Relaxed crystal structures

Hf3ZrC3N (Pm-3m), relaxed in r2SCAN:
{"group": "Pm-3m", "cell": {"a": 4.63}, "sites": [["Zr", "1a", 0, 0, 0], ["Hf", "3c", 0, 0.5, 0.5], ["N", "1b", 0.5, 0.5, 0.5], ["C", "3d", 0.5, 0, 0]]}

Hf2ZrAlC2 (P63/mmc), relaxed in r2SCAN:
{"group": "P6_3/mmc", "cell": {"a": 3.3, "c": 19.728}, "sites": [["Zr", "2a", 0, 0, 0], ["Hf", "4f", "1/3", "2/3", 0.1311], ["Al", "2b", 0, 0, 0.25], ["C", "4f", "1/3", "2/3", 0.5725]]}

Hf3ZrC3N (R3m), relaxed in r2SCAN:
{"group": "R3m", "cell": {"a": 3.278, "c": 32.047}, "sites": [["Zr", "3a", 0, 0, 0.999], ["Hf", "3a", 0, 0, 0.2494], ["Hf", "3a", 0, 0, 0.5008], ["Hf", "3a", 0, 0, 0.7516], ["C", "3a", 0, 0, 0.1236], ["N", "3a", 0, 0, 0.3762], ["C", "3a", 0, 0, 0.626], ["C", "3a", 0, 0, 0.8748]]}

Hf3ZrC3N (P63mc), relaxed in r2SCAN:
{"group": "P6_3mc", "cell": {"a": 3.264, "c": 21.556}, "sites": [["Hf", "2a", 0, 0, 0], ["Hf", "2b", "1/3", "2/3", 0.6242], ["Hf", "2b", "1/3", "2/3", 0.8769], ["Zr", "2b", "1/3", "2/3", 0.2529], ["N", "2a", 0, 0, 0.1839], ["C", "2a", 0, 0, 0.3146], ["C", "2b", "1/3", "2/3", 0.065], ["C", "2b", "1/3", "2/3", 0.4397]]}
